Relaxed structures: amorphous SiO2/HfO2 with an oxide layer of 50% C and 50% Ga

Each slab has the added oxide between SiO2 below and HfO2 above. Learned potentials melted, quenched and relaxed it. DFT then relaxed only its middle, for up to 12 steps.

A slab (C4Ga4Hf24O110Si24), relaxed in r2SCAN:
166
Lattice="10.5 0 0 0 10.5 0 0 0 30" pbc="T T F"
O 9.397 2.346 5.487
O 0.727 4.237 5.521
O 8.346 4.826 5.494
Si 9.644 3.925 5.889
O 1.41 1.772 5.957
O 10.32 10.194 5.978
O 6.551 6.678 6.101
O 3.377 3.662 6.165
Si 10.37 1.303 6.273
Si 1.814 3.294 6.367
O 2.364 9.515 6.482
Si 7.235 5.285 6.611
O 4.699 8.564 6.706
O 6.019 4.172 6.756
Si 0.819 9.331 6.933
O 4.219 6.012 7.026
Si 4.443 4.417 7.148
Si 5.361 7.169 7.093
O 0.429 7.787 7.261
O 9.6 4.135 7.476
Si 3.451 9.07 7.61
O 9.992 1.498 7.855
O 1.483 3.366 7.965
O 7.773 5.666 8.12
O 2.749 7.837 8.448
O 0.869 9.965 8.433
Si 0.24 4.218 8.595
Si 1.226 7.245 8.61
O 5.928 7.349 8.621
O 4.053 10.207 8.613
O 4.112 3.984 8.673
O 0.948 5.666 8.706
Si 10.428 0.563 9.108
Si 7.028 6.414 9.326
O 9.035 10.333 9.569
O 9.945 3.696 9.918
O 6.34 0.119 9.983
O 0.676 7.756 10.033
Si 4.699 4.591 10.081
O 6.137 5.316 10.104
Si 4.755 10.259 10.085
O 8.066 7.252 10.216
O 0.663 1.172 10.389
Si 7.846 0.176 10.611
O 3.611 5.514 10.826
O 3.977 0.908 10.916
O 8.183 1.744 11.034
O 4.98 3.293 10.987
O 4.445 8.948 10.979
Si 9.098 3.116 11.211
O 2.346 2.905 11.358
Si 3.846 2.344 11.561
Si 0.871 7.657 11.627
Si 8.305 7.85 11.72
O 7.863 9.44 11.723
Si 1.085 1.93 11.775
O 8.161 4.308 11.763
O 1.947 8.801 12.051
O 1.52 6.25 12.166
O 9.858 7.803 12.2
O 10.277 2.752 12.262
Si 3.108 5.918 12.322
Si 3.564 8.76 12.357
O 7.452 6.772 12.628
O 3.887 7.24 12.822
O 1.611 1.002 12.947
Si 7.474 5.173 12.957
O 4.219 2.318 13.202
O 6.042 4.492 13.326
O 3.437 4.763 13.42
O 3.978 9.831 13.479
Si 4.678 3.835 13.919
Ga 3.084 0.789 13.967
O 8.522 5.044 14.214
O 6.65 1.201 14.564
C 6.834 0.073 14.825
O 7.032 9.462 15.057
C 8.477 4.212 15.255
O 4.707 3.475 15.474
O 2.492 1.029 15.649
O 9.583 3.687 15.557
O 2.038 8.06 15.556
O 7.385 4.056 15.84
O 1.962 3.205 15.879
C 1.724 1.964 16.078
C 1.628 7.134 16.1
O 1.122 6.194 16.598
O 0.687 1.585 16.723
Ga 3.338 4.235 16.672
O 4.071 5.847 16.797
O 4.917 1.091 16.944
Hf 6.223 2.532 16.954
O 8.087 1.7 17.071
Ga 9.671 2.713 17.205
O 5.66 4.022 18.22
O 10.128 4.154 18.335
O 2.657 4.352 18.442
O 2.733 9.735 18.605
O 6.365 9.749 18.635
O 9.813 9.745 18.658
Hf 4.476 0.471 18.844
O 2.736 1.723 18.756
Hf 4.519 5.8 18.789
O 6.388 6.753 18.786
O 9.672 6.781 18.81
O 2.684 6.904 18.841
O 6.337 1.739 18.901
O 9.84 1.703 18.871
Hf 0.986 5.71 19.026
Hf 1.068 0.418 19.088
Hf 8.044 0.451 19.061
Ga 8.03 5.999 19.257
O 7.959 4.313 19.975
Hf 2.776 3.133 20.199
Hf 6.147 3.225 20.224
Hf 9.778 3.171 20.237
Hf 2.81 8.397 20.214
Hf 6.263 8.413 20.192
Hf 9.777 8.396 20.226
O 4.454 4.403 20.382
O 4.538 9.564 20.387
O 1.021 4.354 20.491
O 1.043 9.553 20.534
O 8.049 9.559 20.52
O 4.5 1.83 20.622
O 4.549 7.088 20.603
O 1.038 1.8 20.683
O 8.074 1.841 20.689
O 0.955 7.04 20.663
O 8.028 7.098 20.759
O 2.771 2.979 22.339
O 6.272 2.981 22.34
O 9.765 2.983 22.341
O 2.771 8.231 22.351
O 6.272 8.233 22.352
O 9.764 8.235 22.353
O 2.773 0.452 22.536
O 6.274 0.453 22.539
O 9.772 0.455 22.539
O 2.774 5.706 22.542
O 6.275 5.706 22.544
O 9.774 5.708 22.547
Hf 1.023 1.568 22.822
Hf 4.525 1.567 22.822
Hf 8.022 1.571 22.825
Hf 1.023 6.821 22.836
Hf 4.525 6.819 22.836
Hf 8.023 6.824 22.839
Hf 2.774 4.23 23.925
Hf 6.274 4.23 23.927
Hf 9.773 4.232 23.928
Hf 2.773 9.486 23.931
Hf 6.273 9.485 23.934
Hf 9.772 9.487 23.935
O 1.022 2.938 24.293
O 4.523 2.937 24.294
O 8.021 2.938 24.299
O 1.02 8.191 24.306
O 4.522 8.19 24.308
O 8.02 8.191 24.314
O 1.024 0.133 24.353
O 4.522 0.133 24.354
O 8.023 0.135 24.356
O 1.027 5.378 24.359
O 4.524 5.377 24.358
O 8.025 5.379 24.36

A slab (C4Ga4Hf24O110Si24), relaxed in r2SCAN:
166
Lattice="10.5 0 0 0 10.5 0 0 0 29" pbc="T T F"
O 9.19 0.723 5.033
O 6.332 1.3 5.013
O 3.861 0.31 5.176
O 1.359 10.039 5.259
O 3.289 8.157 5.44
O 3.444 5.372 5.592
Si 7.74 1.018 5.787
Si 2.856 9.693 5.822
Si 10.483 0.13 5.905
Si 4.929 1.329 5.867
O 4.402 2.863 5.947
Si 3.821 6.833 6.219
O 5.456 6.79 6.236
Si 3.469 4.04 6.542
O 7.414 4.981 6.506
O 1.947 3.514 6.592
O 8.003 7.577 6.602
O 7.447 10.14 6.569
O 9.841 3.925 6.74
O 0.426 1.409 6.775
O 7.867 2.301 6.774
O 9.927 9.384 6.778
Si 6.879 6.454 6.931
Si 0.567 2.962 7.166
Si 8.284 3.799 7.201
Si 8.409 9.022 7.207
O 5.157 0.792 7.4
O 3.045 9.826 7.452
O 3.082 6.84 7.697
O 3.98 4.497 8.047
O 5.314 8.679 8.22
Si 4.472 10.071 8.226
O 6.716 6.516 8.55
O 0.556 2.949 8.784
O 8.104 3.951 8.793
O 8.279 9.181 8.799
Si 3.171 5.706 9.038
O 9.376 6.228 8.964
Si 8.028 5.477 9.399
Si 5.552 7.575 9.39
O 1.558 6.187 9.469
O 4.103 0.053 9.724
O 10.42 0.458 9.663
O 6.598 0.542 9.806
O 4.395 6.602 9.824
Si 9.521 9.607 9.881
Si 0.142 6.711 9.955
O 0.012 8.341 9.987
Si 0.572 1.937 10.068
O 3.09 4.504 10.291
Si 5.19 0.872 10.617
O 6.362 8.294 10.573
O 2.088 2.034 10.692
O 4.686 2.352 10.895
O 7.625 5.599 10.93
Si 6.905 9.813 10.888
Si 3.252 3.145 11.079
O 10.113 2.479 11.247
O 8.494 9.773 11.164
O 2.807 8.709 11.293
O 10.127 6.128 11.398
O 5.741 10.45 11.904
Si 8.754 5.649 12.16
C 2.997 8.779 12.425
O 0.339 9.968 12.503
Si 10.159 3.175 12.705
O 3.299 3.508 12.703
O 8.842 4.12 12.709
O 0.883 4.209 12.893
O 2.784 6.178 13.036
C 9.893 9.821 13.159
Si 2.357 4.652 13.36
O 8.358 6.627 13.357
O 3.184 8.867 13.582
O 8.941 9.679 13.809
O 10.3 2.051 13.851
O 5.464 6.769 13.949
O 7.065 1.605 14.091
O 0.505 7.651 14.289
Ga 2.165 6.933 14.582
Ga 9.487 6.666 14.791
C 6.548 2.057 15.002
O 2.213 4.927 15.045
C 5.696 7.256 14.963
O 0.616 0.01 15.369
Si 0.167 1.534 15.369
O 9.762 5.019 15.457
O 1.478 2.435 15.93
O 5.943 2.497 15.922
Ga 0.497 8.798 15.899
Ga 0.726 4.216 15.992
O 5.919 7.76 15.994
O 2.242 7.858 16.162
O 9.331 7.877 16.205
O 9.406 2.016 16.254
O 0.492 3.764 17.828
O 0.558 8.972 17.874
O 7.494 1.077 18.048
O 4.021 1.51 17.951
O 7.532 3.588 17.993
O 4.059 6.432 18.015
O 4.107 8.999 17.997
Hf 2.116 2.303 18.118
O 7.493 6.391 18.06
O 0.569 6.459 18.064
O 7.466 8.874 18.062
O 0.501 1.165 18.166
Hf 9.205 2.387 18.22
Hf 2.347 7.744 18.221
Hf 9.199 7.673 18.234
Hf 5.927 2.318 18.266
Hf 5.78 7.778 18.398
O 2.492 3.934 19.256
O 5.552 3.939 19.401
Hf 7.555 5.02 19.477
Hf 0.521 5.099 19.483
Hf 4.016 10.369 19.501
Hf 4.011 5.227 19.598
Hf 0.518 10.239 19.557
Hf 7.559 10.237 19.569
O 9.332 3.91 19.694
O 9.312 9.109 19.743
O 2.295 9.179 19.729
O 2.306 1.216 19.934
O 5.742 9.192 19.874
O 5.77 1.221 19.964
O 9.228 1.156 19.982
O 2.285 6.442 20
O 9.276 6.392 19.959
O 5.78 6.458 20.017
O 0.528 0.039 21.654
O 4.025 0.04 21.655
O 7.527 0.039 21.655
O 0.529 5.29 21.658
O 4.026 5.289 21.659
O 7.524 5.291 21.659
O 0.525 2.561 21.846
O 7.527 2.562 21.849
O 0.526 7.811 21.849
O 4.029 7.814 21.848
O 4.026 2.562 21.851
O 7.525 7.811 21.852
Hf 2.275 1.444 22.139
Hf 5.776 1.444 22.139
Hf 9.276 1.443 22.139
Hf 2.277 6.694 22.142
Hf 5.775 6.692 22.145
Hf 9.276 6.693 22.143
Hf 0.527 4.027 23.237
Hf 4.025 4.028 23.24
Hf 7.526 4.027 23.238
Hf 0.527 9.278 23.235
Hf 4.028 9.278 23.237
Hf 7.527 9.277 23.238
O 2.275 0.068 23.612
O 5.777 0.062 23.607
O 9.276 0.063 23.608
O 2.276 5.318 23.614
O 5.773 5.313 23.614
O 9.276 5.314 23.612
O 2.273 2.876 23.666
O 5.777 2.872 23.668
O 9.277 2.874 23.666
O 2.277 8.128 23.665
O 5.775 8.122 23.673
O 9.277 8.124 23.67

A slab (C4Ga4Hf24O110Si24), relaxed in r2SCAN:
166
Lattice="10.5 0 0 0 10.5 0 0 0 29" pbc="T T F"
O 3.067 4.83 5.032
O 4.667 7.1 5.101
O 5.625 4.54 5.152
O 2.52 8.545 5.228
O 5.421 1.825 5.413
O 1.335 2.779 5.442
Si 4.436 5.567 5.546
O 4.965 9.688 5.545
O 0.708 10.421 5.485
O 0.04 7.7 5.562
O 9.241 5.176 5.673
Si 4.02 8.399 5.837
O 3.071 0.876 5.934
O 7.597 3.036 5.911
Si 1.106 8.886 5.945
Si 1.522 1.25 6.048
Si 5.995 3.208 6.017
Si 2.011 4.146 6.074
Si 4.64 0.647 6.179
Si 10.241 6.297 6.34
O 1.077 5.396 6.528
Si 8.636 4.002 6.642
O 4.352 5.691 7.167
O 9.753 3.099 7.383
O 2.792 3.655 7.427
O 5.402 3.393 7.541
O 3.855 8.33 7.466
O 1.115 1.322 7.592
O 1.316 8.785 7.571
O 5.012 0.699 7.763
O 7.817 4.798 7.798
O 9.558 6.74 7.759
Si 4.153 4.334 8.026
Si 10.461 2.067 8.401
Si 2.661 8.774 8.489
Si 8.626 5.834 8.728
O 2.898 10.274 9.027
O 9.351 1.066 9.136
Si 4.267 0.592 9.165
O 4.302 4.835 9.536
O 0.779 2.795 9.597
O 9.735 5.086 9.671
O 7.655 6.663 9.703
O 3.936 2.052 9.809
O 2.466 7.863 9.799
O 5.259 10.254 10.125
Si 8.969 0.707 10.696
O 7.381 0.898 11.099
Si 4.526 5.22 11.092
Si 0.736 2.656 11.201
Si 10.192 5.401 11.198
O 9.349 9.71 11.214
Si 7.467 6.478 11.317
O 0.747 6.622 11.316
Si 2.229 7.33 11.322
Si 3.761 2.37 11.41
Si 5.885 0.311 11.493
O 9.948 1.715 11.534
O 6.012 5.772 11.489
O 3.404 6.246 11.573
O 2.178 2.142 11.771
O 4.218 3.839 11.859
O 0.413 4.103 11.853
O 8.736 5.625 11.918
O 7.632 7.906 12.032
O 4.864 1.421 12.111
O 2.408 8.423 12.494
Si 8.807 8.923 12.549
O 5.761 9.638 12.608
O 9.889 8.189 13.446
O 8.056 10.037 13.521
O 8.025 2.465 13.704
C 9.034 1.941 13.883
Si 6.527 9.78 14.028
O 10.073 1.436 14.062
Ga 2.465 8.561 14.286
O 4.765 3.252 14.755
O 5.757 0.364 14.945
O 0.168 4.88 14.941
O 8.351 5.034 14.897
C 9.495 4.963 14.931
O 1.324 9.879 14.942
O 6.579 8.542 15.113
Ga 10.432 8.424 15.177
O 1.462 7.293 15.289
C 5.628 3.048 15.486
O 3.756 8.444 15.686
O 9.369 9.904 16.037
Hf 0.409 0.764 16.153
O 6.508 2.917 16.253
O 9.242 7.388 16.296
O 2.233 1.951 16.414
O 10.222 2.614 16.393
Ga 7.959 8.714 16.356
Hf 5.069 9.795 16.53
Hf 1.291 3.739 16.782
Hf 2.579 7.23 17.072
O 2.811 5.212 17.168
O 4.757 1.133 17.302
O 6.772 9.434 17.603
O 0.12 5.106 17.901
O 0.969 0.241 17.975
O 0.967 7.904 18.033
O 3.613 9.641 18.119
Hf 2.863 1.339 18.316
O 7.636 6.648 18.259
Hf 9.577 6.871 18.27
O 8.117 1.285 18.382
Hf 6.053 2.131 18.553
O 3.882 7.021 18.647
O 1.592 3.035 18.662
O 4.213 2.994 18.948
O 6.972 3.744 18.878
C 8.974 1.583 19.277
Hf 3.88 5.022 19.326
O 9.295 8.62 19.395
O 9.485 2.708 19.468
Ga 7.319 5.364 19.544
Hf 0.757 9.468 19.599
Hf 7.368 9.536 19.639
Hf 0.38 4.255 19.735
Hf 3.959 8.715 19.871
O 6.023 0.689 19.979
O 2.267 0.517 20.1
O 9.285 0.581 20.074
O 2.1 5.376 20.095
O 9.281 5.641 20.067
O 5.923 8.412 20.1
O 5.593 5.67 20.154
O 2.11 8.295 20.342
O 0.483 4.568 21.755
O 3.98 4.566 21.756
O 7.48 4.567 21.755
O 0.482 9.818 21.753
O 3.98 9.816 21.754
O 7.482 9.817 21.752
O 0.483 1.845 21.948
O 3.982 1.844 21.949
O 7.481 1.844 21.947
O 0.482 7.094 21.949
O 7.483 7.093 21.948
O 3.982 7.093 21.951
Hf 2.231 0.731 22.238
Hf 5.731 0.731 22.237
Hf 9.232 0.731 22.236
Hf 2.231 5.98 22.24
Hf 5.732 5.98 22.24
Hf 9.232 5.98 22.239
Hf 0.483 3.316 23.338
Hf 3.982 3.315 23.339
Hf 7.482 3.316 23.338
Hf 0.482 8.567 23.338
Hf 3.983 8.566 23.339
Hf 7.483 8.566 23.335
O 2.229 4.611 23.715
O 5.731 4.612 23.714
O 9.232 4.609 23.711
O 2.23 9.861 23.712
O 5.733 9.862 23.711
O 9.23 9.86 23.709
O 2.233 2.169 23.762
O 5.732 2.17 23.762
O 9.231 2.169 23.761
O 2.232 7.42 23.764
O 5.733 7.421 23.762
O 9.232 7.419 23.763

A slab (C4Ga4Hf24O110Si24), relaxed in r2SCAN:
166
Lattice="10.5 0 0 0 10.5 0 0 0 29" pbc="T T F"
O 4.816 9.271 5.03
O 5.303 1.534 5.157
O 7.318 10.379 5.242
O 2.946 6.941 5.253
O 1.127 8.597 5.344
O 5.71 4.229 5.457
Si 5.718 0.02 5.604
O 1.994 0.681 5.674
O 5.503 6.865 5.738
Si 4.252 7.87 5.746
O 0.053 6.23 5.821
Si 1.434 7.113 5.939
O 9.991 10.393 5.947
Si 5.011 2.874 6.039
O 3.381 3.003 6.005
O 7.854 5.862 5.956
O 0.699 2.908 6.114
O 8.59 2.023 6.231
Si 6.28 5.552 6.245
Si 1.025 9.971 6.173
Si 8.499 0.38 6.253
Si 2.096 2.129 6.43
Si 9.253 5.872 6.788
Si 9.8 2.844 6.961
O 5.594 0.103 7.227
O 3.852 8.416 7.213
O 9.397 4.352 7.327
O 5.571 2.79 7.583
O 1.685 7.072 7.559
O 1.512 9.627 7.703
O 8.112 10.235 7.697
O 6.005 5.307 7.846
O 2.183 1.842 8.034
O 9.069 6.907 8.052
Si 2.499 8.381 8.095
O 10.091 1.973 8.297
Si 6.66 10.375 8.409
Si 5.738 3.947 8.722
O 7.064 1.331 9.005
Si 0.99 2.111 9.162
O 4.389 4.234 9.589
Si 9.689 6.579 9.552
O 0.777 6.256 9.709
O 2.745 8.048 9.66
O 6.055 9.598 9.704
O 6.764 3.612 9.905
O 0.614 3.514 9.965
O 9.004 5.185 10.044
Si 7.276 2.14 10.346
O 4.142 0.851 10.362
O 1.514 1.173 10.36
Si 2.008 6.886 10.576
O 9.413 7.814 10.566
Si 9.712 3.888 10.705
O 8.805 2.511 10.758
Si 5.431 0.024 10.927
Si 3.936 4.393 11.148
O 2.992 5.735 11.137
Si 2.874 1.443 11.212
O 6.512 1.166 11.407
O 3.096 3.031 11.497
O 1.28 7.647 11.803
Si 10.237 8.127 11.959
O 10.356 9.76 12.119
O 5.146 4.548 12.232
O 4.928 9.627 12.176
O 9.752 4.227 12.319
O 2.784 0.595 12.581
C 9.627 0.195 12.721
O 10.183 1.369 12.699
O 7.232 3.117 13.089
Ga 8.956 2.646 13.228
O 9.553 7.389 13.197
Si 3.798 10.049 13.292
O 8.541 10.481 13.255
Si 6.269 4.371 13.435
Ga 9.167 5.656 13.494
O 7.309 5.723 13.572
O 3.038 8.867 14.03
O 4.624 0.494 14.388
O 0.014 5.085 14.671
O 9.684 2.988 14.915
O 5.655 4.443 14.923
O 0.277 9.476 15.083
C 0.025 3.923 15.201
C 9.661 9.358 15.336
O 4.821 6.972 15.466
Ga 3.517 8.126 15.611
C 4.742 0.372 15.692
Hf 6.535 6.138 15.711
O 8.546 9.237 15.663
O 0.918 3.651 16.067
O 8.237 5.078 16.085
O 4.725 9.614 16.155
O 4.885 1.32 16.424
O 2.481 7.979 17.099
O 7.107 7.683 17.347
O 10.052 0.015 17.735
O 3.089 2.845 17.747
O 3.108 5.356 17.748
O 6.213 5.395 17.652
O 10.049 7.974 17.73
O 6.467 2.933 17.777
Hf 8.087 4.27 17.835
O 2.989 10.397 17.945
O 6.603 10.357 17.946
Hf 1.461 4.16 17.969
O 10.08 5.015 18.007
Hf 8.32 9.185 18.066
Hf 1.231 9.253 18.073
Ga 4.801 9.662 18.097
Hf 4.734 3.967 18.164
O 8.572 2.562 18.908
O 4.762 7.971 18.928
Hf 3.021 1.452 19.236
Hf 6.585 1.458 19.192
O 1.107 2.59 19.186
Hf 10.043 6.638 19.237
Hf 3.071 6.766 19.168
Hf 6.515 6.823 19.159
Hf 10.04 1.308 19.295
O 1.367 7.888 19.504
O 4.785 2.627 19.62
O 8.122 5.405 19.58
O 8.261 7.924 19.61
O 1.272 0.09 19.742
O 8.317 0.127 19.741
O 4.803 0.19 19.71
O 1.385 5.399 19.697
O 4.776 5.448 19.722
O 3.039 1.312 21.357
O 6.535 1.308 21.358
O 10.039 1.307 21.363
O 3.041 6.562 21.364
O 6.537 6.558 21.367
O 10.036 6.558 21.367
O 3.034 4.035 21.559
O 6.535 4.034 21.558
O 10.04 4.031 21.558
O 3.035 9.286 21.562
O 6.538 9.281 21.557
O 10.036 9.282 21.554
Hf 8.289 5.148 21.849
Hf 1.285 10.398 21.843
Hf 4.788 10.396 21.845
Hf 8.286 10.397 21.844
Hf 1.287 5.146 21.851
Hf 4.785 5.148 21.852
Hf 3.036 2.559 22.944
Hf 6.535 2.561 22.942
Hf 10.037 2.561 22.945
Hf 3.036 7.812 22.948
Hf 6.538 7.81 22.949
Hf 10.037 7.814 22.946
O 1.294 1.266 23.317
O 4.788 1.266 23.316
O 8.28 1.269 23.314
O 1.293 6.518 23.321
O 4.787 6.515 23.326
O 8.289 6.518 23.322
O 1.285 3.706 23.377
O 4.782 3.706 23.372
O 8.288 3.708 23.369
O 1.282 8.959 23.371
O 4.788 8.956 23.37
O 8.287 8.959 23.37

A slab (C4Ga4Hf24O110Si24), relaxed in r2SCAN:
166
Lattice="10.5 0 0 0 10.5 0 0 0 30" pbc="T T F"
O 3.835 1.949 5.501
O 5.42 7.312 5.499
O 4.566 9.791 5.583
O 4.214 4.76 5.748
O 7.179 9.641 5.661
O 2.009 0.063 5.934
O 2.869 7.014 6.038
O 0.617 8.298 5.991
O 9.753 10.49 5.992
Si 3.579 0.453 6.144
O 0.619 5.64 6.127
Si 5.799 8.831 6.066
Si 4.319 6.324 6.243
Si 3.627 3.347 6.347
O 7.817 1.751 6.35
Si 8.202 0.136 6.473
O 2.006 3.444 6.524
Si 0.658 9.84 6.489
O 9.778 3.491 6.635
Si 1.352 7.005 6.587
Si 0.667 4.243 6.957
Si 8.435 2.931 7.335
O 3.978 0.544 7.722
O 4.425 3.103 7.742
O 5.976 8.555 7.659
O 4.625 6.351 7.846
O 7.401 4.099 7.858
O 0.725 9.852 8.098
O 8.092 10.269 8.067
O 1.272 7.04 8.22
Si 4.677 1.736 8.581
O 0.771 4.534 8.555
O 8.822 2.155 8.701
Si 5.634 7.336 8.672
O 6.238 1.427 8.905
Si 7.788 0.97 9.116
O 6.863 6.361 9.121
O 9.17 7.873 9.131
Si 7.078 4.759 9.318
Si 1.252 5.869 9.337
Si 1.237 10.064 9.631
O 2.672 9.322 9.83
O 1.288 1.166 9.966
O 3.91 1.808 9.96
O 5.027 8.089 9.968
O 5.757 4.177 10.081
O 2.699 5.806 10.095
C 8.766 7.762 10.211
O 8.295 4.417 10.343
O 7.795 0.438 10.618
O 0.204 5.967 10.573
Si 3.876 8.858 10.818
O 0.316 9.461 10.863
O 0.911 3.475 11.287
O 8.347 7.656 11.287
Si 1.329 1.93 11.415
Si 4.146 1.372 11.488
O 4.419 10.243 11.544
Si 5.468 4.063 11.69
Si 3.06 6.084 11.672
Si 0.472 4.95 11.831
Si 8.294 3.982 11.924
O 3.375 7.682 11.858
O 8.434 2.385 12.148
O 5.187 2.496 12.05
O 4.307 5.121 12.081
Si 7.939 0.826 12.183
O 2.75 1.761 12.168
O 0.384 1.109 12.417
Si 0.005 10.032 12.368
O 6.838 4.45 12.494
O 9.562 4.746 12.609
O 1.766 5.618 12.573
O 8.933 10.146 12.696
O 6.718 0.646 13.216
O 0.681 9.206 13.576
O 3.507 1.062 14.835
Ga 7.108 0.598 14.957
O 0.31 3.078 15.192
Ga 0.076 9.452 15.239
O 8.052 2.52 15.338
O 10.498 5.332 15.345
O 8.851 10.412 15.509
C 10.387 4.128 15.739
C 3.225 1.687 15.758
O 6.011 1.956 15.851
C 6.966 2.793 16.016
O 6.44 9.655 16.026
O 9.827 8.073 16.187
O 0.763 0.298 16.334
Hf 9.772 1.7 16.595
O 2.939 2.3 16.712
Ga 8.199 9.009 16.748
O 6.889 3.801 16.789
O 9.721 3.973 16.884
Hf 9.47 6.179 17.023
Ga 4.966 9.601 17.035
O 7.649 7.223 17.137
O 3.268 9.885 17.179
O 8.161 1.216 17.588
Hf 1.753 0.228 18.269
O 0.356 1.808 18.376
O 0.267 6.285 18.387
O 5.625 9.104 18.676
O 0.643 9.277 18.697
O 8.199 9.29 18.654
O 5.736 2.194 18.809
O 5.709 5.777 18.831
Hf 6.843 3.992 18.901
O 8.339 5.467 18.936
Hf 7.127 7.375 19.136
Hf 7.297 0.712 19.272
O 3.357 0.484 19.739
O 8.213 2.74 19.689
O 3.433 3.952 20.026
O 3.421 7.478 20.054
Hf 10.07 5.92 20.212
Hf 9.912 9.202 20.245
Hf 4.411 2.235 20.293
Hf 10.06 2.152 20.278
Hf 4.356 5.713 20.318
Hf 4.384 9.162 20.327
O 8.663 7.499 20.401
O 8.759 0.439 20.545
O 0.736 0.503 20.744
O 0.304 4.02 20.687
O 5.801 0.451 20.771
O 5.899 4.004 20.752
O 0.622 7.524 20.827
O 5.875 7.581 20.779
O 9.941 2.243 22.401
O 4.687 2.258 22.4
O 4.69 5.748 22.4
O 9.945 5.746 22.402
O 4.688 9.246 22.393
O 9.938 9.252 22.395
O 1.965 2.252 22.599
O 7.215 2.252 22.595
O 1.968 5.75 22.596
O 7.22 5.746 22.589
O 7.212 9.248 22.599
O 1.965 9.251 22.588
Hf 0.85 0.5 22.882
Hf 6.103 0.5 22.881
Hf 0.852 4.001 22.887
Hf 6.099 4.001 22.885
Hf 0.852 7.501 22.879
Hf 6.101 7.495 22.881
Hf 8.686 2.248 23.983
Hf 3.436 2.252 23.986
Hf 8.685 5.746 23.983
Hf 3.438 5.751 23.985
Hf 3.436 9.25 23.976
Hf 8.688 9.247 23.981
O 4.729 0.502 24.348
O 9.98 7.503 24.349
O 2.289 0.499 24.407
O 7.539 0.501 24.409
O 9.979 0.495 24.355
O 2.288 4.004 24.416
O 4.73 4.003 24.36
O 7.538 4.001 24.411
O 9.979 3.996 24.357
O 2.289 7.504 24.406
O 4.73 7.501 24.352
O 7.539 7.493 24.409
